Relaxed structures: LaInOSe2

In LaInOSe2, every In atom was replaced by Al, Sc or Ga. Each began in the structure of LaInOSe2, and the atoms and the lattice relaxed within its symmetry.

LaInOSe2 (P4/nmm), relaxed in r2SCAN (VASP):
{"group": "P4/nmm", "origin": 2, "cell": {"a": 4.132, "c": 13.492}, "sites": [["In", "2c", 0.25, 0.25, 0.3915], ["La", "2c", 0.25, 0.25, 0.91], ["O", "2a", 0.25, 0.75, 0], ["Se", "2c", 0.25, 0.25, 0.2055], ["Se", "2c", 0.25, 0.25, 0.5871]]}

LaAlOSe2 (P4/nmm), unstable to distortion according to a learned potential, relaxed in PBEsol (VASP):
{"group": "P4/nmm", "origin": 2, "cell": {"a": 3.978, "c": 12.978}, "sites": [["Al", "2c", 0.25, 0.25, 0.3968], ["La", "2c", 0.25, 0.25, 0.9034], ["O", "2a", 0.25, 0.75, 0], ["Se", "2c", 0.25, 0.25, 0.2184], ["Se", "2c", 0.25, 0.25, 0.5842]]}

LaScOSe2 (P4/nmm), relaxed in PBEsol (VASP):
{"group": "P4/nmm", "origin": 2, "cell": {"a": 3.951, "c": 13.807}, "sites": [["La", "2c", 0.25, 0.25, 0.9087], ["O", "2a", 0.25, 0.75, 0], ["Sc", "2c", 0.25, 0.25, 0.3885], ["Se", "2c", 0.25, 0.25, 0.2103], ["Se", "2c", 0.25, 0.25, 0.591]]}

LaGaOSe2 (P4/nmm), unstable to distortion according to a learned potential, relaxed in PBEsol (VASP):
{"group": "P4/nmm", "origin": 2, "cell": {"a": 4.03, "c": 12.781}, "sites": [["Ga", "2c", 0.25, 0.25, 0.3988], ["La", "2c", 0.25, 0.25, 0.9033], ["O", "2a", 0.25, 0.75, 0], ["Se", "2c", 0.25, 0.25, 0.2163], ["Se", "2c", 0.25, 0.25, 0.5867]]}

LaScOSe2 (P4/nmm), held on the lattice of LaInOSe2, relaxed in r2SCAN (VASP):
{"group": "P4/nmm", "origin": 2, "cell": {"a": 4.132, "c": 13.495}, "sites": [["La", "2c", 0.25, 0.25, 0.9112], ["O", "2a", 0.25, 0.75, 0], ["Sc", "2c", 0.25, 0.25, 0.3881], ["Se", "2c", 0.25, 0.25, 0.2065], ["Se", "2c", 0.25, 0.25, 0.5936]]}

LaScOSe2 (P4/nmm), held on the lattice of LaInOSe2, relaxed in PBEsol (VASP):
{"group": "P4/nmm", "origin": 2, "cell": {"a": 4.09, "c": 13.377}, "sites": [["La", "2c", 0.25, 0.25, 0.9104], ["O", "2a", 0.25, 0.75, 0], ["Sc", "2c", 0.25, 0.25, 0.3896], ["Se", "2c", 0.25, 0.25, 0.2062], ["Se", "2c", 0.25, 0.25, 0.5953]]}
